Relaxed surfaces of Au6Sn3Li7In3Mg3Na2 (P3m1)

Miller indices refer to the conventional cell with roughly a = 4.7 Å, c = 23.1 Å. A slab's termination, or an adsorbate's site, needn't be the most stable one. Unless it was free, the lattice is the bulk crystal's, which may come from another functional.

A (0001) slab (6 Au, 3 In, 7 Li, 3 Mg, 2 Na and 3 Sn atoms), relaxed in r2SCAN+rVV10 with the first 14 atoms held:
24
Lattice="4.6419 0 0 -2.3209 4.02 0 0 0 36.9066" pbc="T T F"
Au 0 2.68 12.301
In 2.321 1.34 13.176
Li 0 0 14.044
Mg 0 2.68 15.069
Au 2.321 1.34 16.028
In 0 0 16.94
Li 0 2.68 17.899
Mg 2.321 1.34 18.857
Au 0 0 19.795
In 0 2.68 20.71
Li 2.321 1.34 21.688
Mg 0 0 22.639
Au 0 2.68 23.537
Sn 2.321 1.34 24.562
Na 2.321 1.34 7.373
Au 0 0 8.91
Sn 0 2.68 9.381
Li 2.321 1.34 10.37
Li 0 0 11.446
Li 0 0 25.549
Li 0 2.68 26.552
Au 2.321 1.34 27.369
Sn 0 0 28.275
Na 0 2.68 29.809

A (11-20) slab (30 Au, 15 In, 35 Li, 15 Mg, 10 Na and 15 Sn atoms), relaxed in r2SCAN+rVV10:
120
Lattice="8.0399 0 0 0 23.0653 0 0 0 24.1037" pbc="T T F"
Na 1.48 21.625 5.263
Li 4.846 13.275 6.118
Li 2.486 9.312 6.367
Li 7.935 5.378 7.14
Na 5.09 21.505 7.148
Sn 2.579 0.738 7.239
In 5.278 4.566 7.303
In 0.074 8.183 7.259
In 2.73 11.907 7.306
Sn 0.067 19.707 7.277
Mg 5.39 10.201 7.414
Mg 7.993 13.791 7.446
Sn 5.414 15.68 7.356
Li 7.958 16.931 7.405
Li 5.156 1.741 7.543
Li 0.118 2.379 7.55
Mg 2.736 6.384 7.497
Li 2.877 17.736 7.497
Au 5.474 7.329 7.593
Au 0.097 10.958 7.585
Au 0.024 22.61 7.607
Au 2.796 3.459 7.681
Au 2.776 14.665 7.667
Au 5.668 18.417 7.781
Au 4.045 0.073 9.621
Li 6.756 9.153 9.64
Sn 3.966 19.531 9.636
Na 1.611 21.589 9.574
Sn 6.737 0.757 9.708
Li 1.452 1.532 9.742
Au 6.623 3.543 9.66
In 1.237 4.437 9.681
In 3.971 8.246 9.682
Mg 1.472 10.046 9.674
In 6.731 12.022 9.704
Li 1.456 12.96 9.676
Mg 4.226 13.824 9.702
Sn 1.378 15.861 9.703
Li 4.146 16.735 9.7
Au 1.306 18.638 9.679
Na 6.691 20.773 9.693
Li 3.985 5.286 9.796
Mg 6.723 6.298 9.767
Au 1.307 7.275 9.826
Au 6.785 14.848 9.846
Li 4.015 2.627 9.924
Au 4.078 11.05 9.853
Li 6.794 17.664 9.959
Sn 2.722 0.742 12.052
Li 5.416 1.55 12.052
Li 0.025 2.519 12.052
Au 2.586 3.594 12.052
In 5.374 4.392 12.052
Li 0.061 5.291 12.052
Mg 2.675 6.336 12.052
Au 5.321 7.272 12.052
In 7.993 8.23 12.052
Li 2.715 9.192 12.052
Mg 5.452 10.07 12.052
Au 0.07 11.035 12.052
In 2.688 12.028 12.052
Li 5.433 12.942 12.052
Mg 0.106 13.864 12.052
Au 2.777 14.824 12.052
Sn 5.387 15.882 12.052
Li 0.12 16.733 12.052
Li 2.726 17.724 12.052
Au 5.298 18.715 12.052
Sn 8.036 19.539 12.052
Na 2.687 20.725 12.052
Na 5.331 21.763 12.052
Au 0.052 22.886 12.052
Li 6.794 17.664 14.145
Li 4.015 2.627 14.18
Li 3.985 5.286 14.308
Mg 6.723 6.298 14.337
Au 1.307 7.275 14.278
Au 4.078 11.05 14.251
Au 6.785 14.848 14.258
Sn 6.737 0.757 14.395
Li 1.452 1.532 14.362
Au 6.623 3.543 14.444
In 1.237 4.437 14.423
In 3.971 8.246 14.422
Mg 1.472 10.046 14.43
In 6.731 12.022 14.4
Li 1.456 12.96 14.428
Mg 4.226 13.824 14.401
Sn 1.378 15.861 14.401
Li 4.146 16.735 14.404
Au 1.306 18.638 14.425
Na 6.691 20.773 14.411
Au 4.045 0.073 14.483
Li 6.756 9.153 14.464
Sn 3.966 19.531 14.468
Na 1.611 21.589 14.53
Au 5.668 18.417 16.322
Au 2.796 3.459 16.422
Au 2.776 14.665 16.437
Au 5.474 7.329 16.511
Au 0.097 10.958 16.519
Au 0.024 22.61 16.497
Li 5.156 1.741 16.561
Li 0.118 2.379 16.554
Mg 2.736 6.384 16.606
Li 2.877 17.736 16.607
Mg 5.39 10.201 16.69
Mg 7.993 13.791 16.658
Sn 5.414 15.68 16.748
Li 7.958 16.931 16.698
In 5.278 4.566 16.801
In 0.074 8.183 16.845
In 2.73 11.907 16.797
Sn 0.067 19.707 16.827
Sn 2.579 0.738 16.865
Li 7.935 5.378 16.963
Na 5.09 21.505 16.956
Li 2.486 9.312 17.736
Li 4.846 13.275 17.986
Na 1.48 21.625 18.841

A (01-12) slab (18 Au, 9 In, 21 Li, 9 Mg, 6 Na and 9 Sn atoms), relaxed in r2SCAN+rVV10 with the first 24 atoms held:
72
Lattice="4.6419 0 0 0 24.4264 0 0 0 25.3312" pbc="T T F"
Li 2.321 3.77 11.206
Mg 0 7.744 11.24
Na 0 24.056 11.23
Mg 2.321 11.762 11.258
Mg 0 15.774 11.279
Li 2.321 19.832 11.284
Au 2.321 1.271 12.077
Au 0 5.131 12.151
Au 2.321 9.09 12.19
Au 0 13.089 12.215
Au 2.321 17.063 12.249
Au 0 21.12 12.254
Sn 0 2.493 13.07
In 2.321 6.398 13.128
In 0 10.392 13.155
In 2.321 14.394 13.179
Sn 0 18.472 13.177
Sn 2.321 22.387 13.231
Li 2.321 3.744 14.053
Li 0 7.658 14.108
Li 2.321 11.739 14.104
Li 0 15.758 14.123
Li 2.321 19.821 14.125
Na 0 24.014 14.083
Na 2.321 22.609 7.013
Li 0 2.314 7.547
Mg 2.321 6.39 7.617
Mg 0 10.383 7.569
Mg 2.321 14.373 7.619
Li 0 18.382 7.64
Au 0 7.715 8.498
Au 2.321 11.701 8.508
Au 0 24.004 8.463
Au 2.321 3.709 8.59
Au 0 15.692 8.592
Au 2.321 19.771 8.664
Sn 0 21.177 8.845
Sn 2.321 1.004 8.974
In 0 5.026 9.189
In 2.321 9.035 9.249
In 0 13.024 9.23
Sn 2.321 17.107 9.217
Li 0 2.332 10.229
Na 2.321 22.561 10.196
Li 0 10.4 10.332
Li 0 18.696 10.292
Li 2.321 6.292 10.373
Li 2.321 14.436 10.371
Li 0 4.854 15.095
Mg 2.321 9.06 15.057
Mg 0 13.085 15.103
Mg 2.321 17.151 15.12
Li 0 21.179 15.104
Na 2.321 1.042 15.201
Au 2.321 6.38 15.974
Au 0 10.39 16.043
Au 2.321 14.445 16.047
Au 0 18.455 16.051
Au 2.321 22.531 16.075
Au 0 2.28 16.673
In 0 7.67 16.849
Sn 2.321 3.772 16.922
In 2.321 11.746 16.904
Sn 2.321 19.854 16.922
In 0 15.781 16.954
Sn 0 23.883 17.07
Li 0 4.998 17.913
Li 2.321 9.09 17.895
Li 0 21.175 17.904
Li 0 13.08 17.965
Li 2.321 17.231 17.984
Na 2.321 1.022 18.515

A (11-21) slab (30 Au, 15 In, 35 Li, 15 Mg, 10 Na and 15 Sn atoms), relaxed in r2SCAN+rVV10 with the first 44 atoms held:
120
Lattice="8.0399 0 0 4.02 23.1818 0 0 0 26.2684" pbc="T T F"
In 6.7 11.216 11.051
Li 9.38 12.189 11.149
Mg 4.02 13.136 11.244
Au 6.7 14.029 11.334
Sn 9.38 15.048 11.436
Li 4.02 16.006 11.533
Li 6.7 16.946 11.627
Au 9.38 17.839 11.717
Sn 4.02 18.709 11.805
Na 6.7 19.959 11.931
Na 9.38 20.932 12.029
Au 4.02 22.197 12.156
Sn 6.7 23.02 12.239
Li 5.36 0.692 12.324
Li 8.04 1.649 12.421
Au 2.68 2.618 12.518
In 5.36 3.488 12.606
Li 8.04 4.351 12.693
Mg 2.68 5.371 12.795
Au 5.36 6.325 12.891
In 8.04 7.232 12.983
Li 2.68 8.187 13.079
Mg 5.36 9.141 13.175
Au 8.04 10.074 13.269
In 2.68 10.984 13.36
Li 5.36 11.957 13.458
Mg 8.04 12.903 13.553
Au 2.68 13.796 13.643
Sn 5.36 14.816 13.746
Li 8.04 15.774 13.842
Li 10.72 16.714 13.937
Au 5.36 17.606 14.027
Sn 8.04 18.477 14.114
Na 10.72 19.726 14.24
Na 5.36 20.7 14.338
Au 8.04 21.965 14.465
Sn 10.72 22.788 14.548
Li 1.34 0.459 14.634
Li 4.02 1.416 14.73
Au 6.7 2.385 14.828
In 1.34 3.255 14.915
Li 4.02 4.119 15.002
Mg 6.7 5.139 15.105
Au 1.34 6.093 15.201
Na 9.352 21.474 7.188
Sn 2.686 0.323 7.446
Li 4.72 12.994 7.527
Li 2.567 8.866 7.571
Na 6.041 20.364 7.632
Li 5.237 1.43 7.71
Li 7.982 5 7.785
In 5.327 4.186 7.852
Au 4.144 22.733 7.85
Li 8.227 2.125 7.962
Au 2.839 3.013 8.161
In 8.11 7.728 8.235
Mg 2.752 5.868 8.291
Au 5.456 6.895 8.455
Mg 5.396 9.745 8.576
In 2.705 11.429 8.656
Au 8.135 10.439 8.832
Mg 7.941 13.246 8.932
Sn 5.349 15.211 9.06
Li 7.937 16.387 9.096
Au 2.694 14.154 9.217
Li 10.892 17.098 9.387
Sn 8.252 19.166 9.437
Na 11.45 20.322 9.445
Au 5.638 17.952 9.626
Au 7.808 22.083 9.728
Sn 6.466 0.023 9.905
Li 1.308 0.345 10.008
Au 6.527 2.804 10.134
Li 3.885 1.609 10.18
In 1.2 3.625 10.272
Li 3.95 4.353 10.407
Mg 6.684 5.548 10.485
Au 1.289 6.475 10.655
In 3.947 7.488 10.651
Li 6.701 8.391 10.715
Mg 9.477 9.281 10.815
Au 4.034 10.3 11.048
In 3.984 7.058 15.344
Li 6.755 7.968 15.443
Mg 9.495 8.836 15.523
Au 4.051 9.873 15.49
In 6.69 10.819 15.7
Li 9.45 11.738 15.792
Mg 4.174 12.643 15.906
Au 6.766 13.651 15.892
Sn 9.41 14.629 16.043
Li 4.171 15.684 16.136
Li 6.906 16.617 16.098
Au 9.551 17.383 16.266
Sn 4.112 18.483 16.593
Na 8.848 20.295 16.667
Au 3.951 21.402 16.677
Li 8.104 1.002 16.93
Au 2.794 2.129 16.915
Sn 6.548 22.58 16.926
Li 5.224 0.213 16.968
In 5.345 3.081 17.336
Mg 2.775 4.948 17.391
Au 5.442 5.899 17.354
Li 8.021 3.899 17.53
Au 8.103 9.493 17.688
In 8.081 6.72 17.762
Mg 5.372 8.756 17.799
Au 2.647 13.206 18.01
In 2.694 10.431 18.052
Mg 7.919 12.243 18.133
Au 5.66 16.91 18.26
Sn 5.314 14.184 18.39
Li 7.928 15.162 18.509
Li 2.833 16.172 18.452
Li 2.476 7.751 18.714
Sn 8.224 17.867 18.668
Na 6.071 20.086 18.688
Na 10.631 19.804 19.148
Li 4.671 11.746 19.506

A (11-22) slab (30 Au, 15 In, 35 Li, 15 Mg, 10 Na and 15 Sn atoms), relaxed in r2SCAN+rVV10 with the first 44 atoms held:
120
Lattice="8.0399 0 0 0 23.5278 0 0 0 26.0203" pbc="T T F"
Li 4.02 3.829 11.011
Li 0 15.542 11.001
Mg 6.7 4.835 11.213
Li 2.68 16.468 11.187
Au 1.34 5.774 11.402
Au 5.36 17.347 11.364
Sn 0 18.205 11.537
In 4.02 6.668 11.582
Li 6.7 7.608 11.771
Na 2.68 19.436 11.784
Mg 1.34 8.548 11.961
Na 5.36 20.396 11.977
Au 4.02 9.468 12.146
Au 0 21.642 12.228
In 6.7 10.364 12.326
Sn 2.68 22.453 12.391
Li 1.34 11.323 12.519
Li 5.36 23.294 12.561
Mg 4.02 12.256 12.707
Li 0 0.708 12.75
Au 2.68 1.663 12.942
Au 6.7 13.135 12.884
In 5.36 2.521 13.115
Sn 1.34 14.14 13.086
Li 0 3.371 13.286
Li 4.02 15.084 13.276
Mg 2.68 4.377 13.489
Li 6.7 16.01 13.462
Au 1.34 16.89 13.639
Au 5.36 5.316 13.678
Sn 4.02 17.747 13.812
In 0 6.21 13.858
Li 2.68 7.15 14.047
Na 6.7 18.978 14.06
Mg 5.36 8.09 14.236
Na 1.34 19.938 14.253
Au 0 9.01 14.421
Au 4.02 21.184 14.503
In 2.68 9.906 14.601
Sn 6.7 21.995 14.667
Li 5.36 10.865 14.794
Li 1.34 22.836 14.836
Li 4.02 0.251 15.026
Mg 0 11.798 14.982
Li 0.359 13.313 6.526
Na 5.387 21.378 7.25
Mg 1.336 10.395 7.542
In 6.648 11.352 7.544
Na 2.058 20.272 7.483
Sn 2.703 23.397 7.652
Au 4.057 10.564 7.885
Li 5.255 0.883 8.038
Au 0.148 22.631 8.02
Mg 3.869 13.258 8.166
Li 0.173 1.678 8.342
Li 7.932 4.551 8.445
In 5.343 3.592 8.453
Sn 1.323 15.071 8.454
Au 2.837 2.456 8.636
Au 6.671 14.016 8.562
Li 3.928 16.269 8.593
Mg 2.762 5.268 8.959
Li 6.882 16.914 8.971
In 0.117 7.192 9.158
Li 2.799 8.22 9.201
Sn 4.261 18.955 9.239
Au 5.475 6.219 9.284
Au 1.64 17.732 9.302
Mg 5.589 8.944 9.419
Na 7.567 20.112 9.389
Au 3.808 21.852 9.822
Au 0.036 9.918 9.951
Sn 6.495 22.888 10.114
In 2.677 10.916 10.182
Li 5.442 11.797 10.179
Li 1.34 23.364 10.239
Mg 0.134 12.682 10.313
Li 3.952 0.996 10.549
Au 6.604 2.113 10.637
Au 2.678 13.678 10.697
In 1.253 2.963 10.81
Sn 5.316 14.653 10.837
Au 2.682 12.704 15.094
Au 6.675 1.23 15.225
In 1.287 2.103 15.425
Sn 5.342 13.708 15.362
Li 4.082 2.918 15.526
Li 0.117 14.753 15.547
Li 2.86 15.697 15.602
Mg 6.824 4.038 15.721
Au 1.463 4.904 15.838
Au 5.511 16.427 15.837
In 4.139 5.752 16.18
Sn 0.078 17.484 16.282
Mg 1.093 7.636 16.533
Na 4.786 19.26 16.524
Au 7.927 20.374 16.648
Au 3.859 8.457 16.66
In 6.553 9.368 16.913
Sn 2.504 21.499 16.996
Li 5.216 22.235 17.117
Au 2.719 0.695 17.249
Mg 3.852 11.137 17.211
Au 6.626 12.114 17.192
Li 0.032 23.092 17.173
Sn 1.226 13.006 17.644
In 5.3 1.506 17.75
Au 1.607 15.732 17.784
Li 3.848 13.989 17.871
Li 6.818 15.021 17.907
Mg 2.81 3.456 18.005
Au 5.591 4.232 18.027
Li 7.965 2.347 18.104
Li 5.959 6.951 18.158
Li 0.868 10.285 18.232
Sn 4.167 16.66 18.277
In 0.21 5.162 18.39
Na 2.015 18.863 18.542
Li 2.849 6.587 18.588
Na 6.568 18.549 18.948

A (11-23) slab (30 Au, 15 In, 35 Li, 15 Mg, 10 Na and 15 Sn atoms), relaxed in r2SCAN+rVV10 with the first 45 atoms held:
120
Lattice="8.0399 0 0 4.02 24.0934 0 0 0 25.8776" pbc="T T F"
Sn 4.02 18.001 10.939
In 1.34 2.238 11.03
In 2.68 10.121 10.985
Li 4.02 3.069 11.28
Li 5.36 11.057 11.268
Na 6.7 19.204 11.302
Mg 8.04 11.968 11.543
Mg 6.7 4.05 11.577
Na 9.38 20.14 11.585
Au 2.68 12.827 11.802
Au 1.34 4.968 11.854
Au 4.02 21.357 11.953
In 4.02 5.841 12.117
Sn 5.36 13.808 12.098
Sn 6.7 22.149 12.192
Li 6.7 6.759 12.394
Li 8.04 14.73 12.376
Li 9.38 22.97 12.439
Li 2.68 15.634 12.649
Mg 1.34 7.677 12.672
Li 4.02 23.891 12.717
Au 4.02 8.575 12.943
Au 5.36 16.493 12.909
Au 2.68 0.73 12.999
In 6.7 9.45 13.207
Sn 8.04 17.33 13.161
In 5.36 1.567 13.252
Li 8.04 2.398 13.502
Li 9.38 10.386 13.489
Na 10.72 18.533 13.524
Mg 2.68 3.38 13.799
Mg 4.02 11.297 13.764
Na 5.36 19.47 13.807
Au 6.7 12.156 14.024
Au 5.36 4.297 14.076
Au 8.04 20.686 14.174
In 8.04 5.17 14.339
Sn 9.38 13.138 14.32
Sn 10.72 21.479 14.414
Li 2.68 6.088 14.616
Li 4.02 14.059 14.598
Li 5.36 22.3 14.661
Mg 5.36 7.006 14.893
Li 6.7 14.963 14.871
Li 8.04 23.22 14.939
Na 9.41 21.349 7.113
Li 7.033 5.177 7.516
In 4.116 7.259 7.586
Li 6.829 8.2 7.73
Li 8.409 12.876 7.675
Sn 6.772 23.497 7.659
Au 1.439 6.781 7.79
Sn 5.212 15.086 7.779
Au 4.112 23.149 7.907
Li 5.436 0.343 7.985
Li 7.903 16.075 8.162
Mg 9.511 9.505 8.276
Li 8.3 1.656 8.356
Li 2.864 17.149 8.394
Au 4.203 9.843 8.7
In 6.801 10.828 8.709
Sn 8.2 18.872 8.738
In 5.549 2.993 8.782
Au 5.729 17.559 8.819
Au 3.013 1.863 8.861
Na 5.074 20.548 8.902
Mg 2.6 4.603 9.188
Mg 3.893 12.597 9.151
Au 5.235 5.624 9.631
Au 6.589 13.485 9.603
Au 7.799 21.719 9.615
Sn 9.405 14.369 9.843
In 7.922 6.451 9.938
Sn 10.529 22.661 9.971
Li 2.645 7.384 10.145
Li 5.323 23.546 10.219
Li 3.984 15.325 10.31
Mg 5.427 8.286 10.47
Li 4.049 0.233 10.574
Li 6.75 16.115 10.632
Au 9.375 17.081 10.662
Au 6.682 1.306 10.817
Au 8.055 9.19 10.799
Au 9.382 15.833 15.042
Au 8.018 7.919 15.099
Au 6.657 0.052 15.267
In 1.276 0.919 15.483
In 2.603 8.783 15.492
Sn 3.96 16.726 15.52
Li 4.025 1.647 15.564
Li 5.487 9.706 15.642
Mg 8.163 10.767 15.898
Na 6.664 17.869 15.924
Mg 6.651 2.789 15.971
Au 2.741 11.484 16.179
Au 4.172 19.929 16.237
Na 9.466 18.766 16.314
Au 1.223 3.634 16.372
In 4.009 4.477 16.629
Sn 5.287 12.528 16.644
Sn 6.714 20.89 16.792
Li 9.322 21.875 16.89
Li 2.592 14.154 16.953
Mg 1.315 6.3 17.137
Li 4.226 22.563 17.107
Au 4.055 7.18 17.206
Au 5.647 15.223 17.156
Au 6.929 23.6 17.229
Sn 8.297 15.88 17.672
In 5.44 0.506 17.826
In 6.716 7.83 17.771
Li 6.613 5.015 17.921
Mg 2.884 2.145 17.993
Mg 4.071 9.818 18.008
Au 6.658 10.545 17.995
Li 7.75 13.143 17.989
Li 8.074 1.435 18.052
Li 9.107 9.347 18.209
Na 3.258 16.845 18.54
Na 7.111 18.561 18.986

A (11-23) slab (30 Au, 15 In, 35 Li, 15 Mg, 10 Na and 15 Sn atoms), relaxed in r2SCAN+rVV10 with the first 43 atoms held:
120
Lattice="8.0399 0 0 4.02 24.0934 0 0 0 25.8308" pbc="T T F"
In 1.34 3.579 10.931
Li 4.02 4.41 11.182
Li 5.36 12.399 11.169
Na 6.7 20.545 11.204
Mg 8.04 13.31 11.444
Mg 6.7 5.392 11.478
Na 9.38 21.482 11.487
Au 2.68 14.169 11.703
Au 1.34 6.309 11.755
Au 4.02 22.699 11.854
In 4.02 7.182 12.019
Sn 5.36 15.15 11.999
Sn 6.7 23.491 12.093
Li 5.36 0.218 12.341
Li 6.7 8.101 12.296
Li 8.04 16.071 12.277
Li 8.04 1.139 12.619
Mg 9.38 9.018 12.573
Li 10.72 16.976 12.551
Au 4.02 9.916 12.844
Au 5.36 17.835 12.81
Au 2.68 2.071 12.9
In 6.7 10.792 13.108
Sn 8.04 18.672 13.063
In 5.36 2.909 13.153
Li 8.04 3.739 13.404
Li 9.38 11.728 13.391
Na 10.72 19.874 13.426
Mg 2.68 4.721 13.7
Mg 4.02 12.639 13.666
Na 5.36 20.811 13.708
Au 6.7 13.498 13.925
Au 5.36 5.639 13.977
Au 8.04 22.028 14.076
In 8.04 6.512 14.241
Sn 9.38 14.479 14.221
Sn 10.72 22.82 14.315
Li 2.68 7.43 14.518
Li 4.02 15.4 14.499
Li 5.36 23.641 14.563
Li 4.02 0.468 14.841
Mg 5.36 8.348 14.795
Li 6.7 16.305 14.772
Na 9.41 22.682 7.034
Li 6.971 6.354 7.474
Sn 2.74 0.789 7.558
In 3.765 8.59 7.678
Li 8.521 14.129 7.673
Sn 5.169 16.433 7.706
Au 0.078 0.411 7.791
Li 6.513 9.528 7.776
Li 5.43 1.691 7.883
Li 7.859 17.391 8.071
Li 8.272 2.996 8.287
Mg 9.448 10.821 8.277
Li 10.867 18.483 8.276
Au 4.142 11.172 8.627
In 6.732 12.177 8.602
Sn 8.164 20.208 8.623
In 5.522 4.337 8.727
Au 5.679 18.907 8.741
Na 5.127 21.924 8.732
Au 3.001 3.236 8.768
Mg 3.917 13.968 9.076
Mg 2.641 5.994 9.19
Au 5.326 7.055 9.512
Au 6.625 14.848 9.504
Au 7.806 23.112 9.524
In 8.1 7.831 9.641
Sn 9.447 15.762 9.752
Sn 10.538 24.018 9.872
Li 1.304 0.796 10.116
Li 2.634 8.802 10.19
Li 4.025 16.817 10.269
Mg 5.42 9.655 10.423
Li 4.053 1.603 10.479
Li 6.759 17.483 10.54
Au 9.359 18.456 10.565
Au 6.685 2.646 10.735
Au 8.046 10.509 10.701
Sn 3.92 19.557 10.77
In 2.64 11.527 10.919
Au 9.365 17.152 14.935
Au 8.013 9.262 14.993
Au 6.667 1.412 15.143
In 1.272 2.261 15.41
In 2.593 10.15 15.373
Sn 3.926 18.069 15.429
Li 4.127 3.009 15.58
Li 5.476 11.029 15.563
Mg 6.778 4.183 15.809
Mg 8.155 12.103 15.8
Na 6.627 19.142 15.825
Au 2.734 12.844 16.071
Na 9.369 19.988 16.141
Au 4.062 21.073 16.11
Au 1.342 5.009 16.203
Sn 5.291 13.856 16.543
In 3.997 5.923 16.589
Sn 6.582 22.113 16.677
Li 9.232 22.883 16.71
Li 2.601 15.503 16.878
Mg 1.31 7.674 17.03
Au 5.614 16.548 17.047
Li 4.1 23.802 17.003
Au 2.794 0.713 17.09
Au 4.038 8.627 17.121
Sn 8.283 17.176 17.574
In 6.719 9.146 17.669
In 5.407 1.301 17.773
Mg 2.736 3.348 17.931
Mg 4.048 11.235 17.939
Au 6.66 11.861 17.904
Li 7.737 14.449 17.928
Li 7.825 2.755 18.019
Au 5.349 3.979 17.999
Li 6.655 6.316 18.029
Li 9.117 10.656 18.109
Na 3.237 18.297 18.425
Na 7.168 19.871 18.907

A (10-12) slab (18 Au, 9 In, 21 Li, 9 Mg, 6 Na and 9 Sn atoms), relaxed in r2SCAN+rVV10 with the first 27 atoms held:
72
Lattice="4.6419 0 0 0 24.4264 0 0 0 26.0702" pbc="T T F"
Au 0 10.442 11.068
Au 2.321 23.051 11.206
In 0 3.31 11.42
Sn 2.321 15.384 11.372
Li 2.321 8.211 11.709
Na 0 20.485 11.731
Mg 0 13.128 12.004
Li 2.321 1.123 12.077
Au 2.321 18.032 12.295
Au 0 6.003 12.359
In 2.321 10.865 12.635
Sn 0 23.391 12.744
Li 2.321 3.688 12.971
Li 0 15.852 12.954
Mg 0 8.675 13.29
Na 2.321 20.969 13.318
Au 2.321 13.534 13.565
Au 0 1.602 13.663
Sn 0 18.417 13.848
In 2.321 6.423 13.924
Li 0 11.347 14.222
Li 2.321 23.76 14.291
Li 2.321 16.303 14.53
Mg 0 4.216 14.574
Au 2.321 9.119 14.864
Au 0 21.728 15.002
Sn 0 14.061 15.168
Li 0 6.983 7.197
Na 2.321 21.904 7.17
Li 2.321 18.164 7.461
In 2.321 4.72 7.641
Sn 0 16.62 7.659
Au 0 24.286 7.66
Li 0 2.523 8.167
Mg 2.321 14.962 8.318
In 0 12.119 8.736
Au 0 19.172 8.653
Sn 2.321 0.293 8.844
Au 2.321 7.204 8.78
Li 0 5.127 9.274
Mg 2.321 9.982 9.307
Na 0 22.159 9.475
Au 2.321 2.942 9.817
Au 0 14.741 9.827
Sn 2.321 19.751 9.904
In 0 7.84 10.07
Li 2.321 12.722 10.309
Li 0 0.639 10.478
Li 0 17.46 10.664
Mg 2.321 5.482 10.888
In 2.321 2.069 15.161
Li 0 6.834 15.56
Li 0 24.157 15.633
Mg 2.321 11.707 15.743
Na 2.321 19.192 15.683
Au 0 16.736 16.04
Au 2.321 4.726 16.098
In 0 9.607 16.635
Sn 2.321 22.059 16.74
Li 0 2 16.905
Li 2.321 14.151 16.971
Mg 2.321 7.321 17.072
Au 2.321 0.3 17.199
Au 0 12.259 17.163
Sn 2.321 16.854 17.62
In 0 4.751 17.832
Na 0 19.44 17.849
Mg 2.321 2.869 18.222
Li 0 15.107 18.226
Li 0 23.444 18.241
Au 0 7.419 18.269
Li 2.321 11.018 18.471
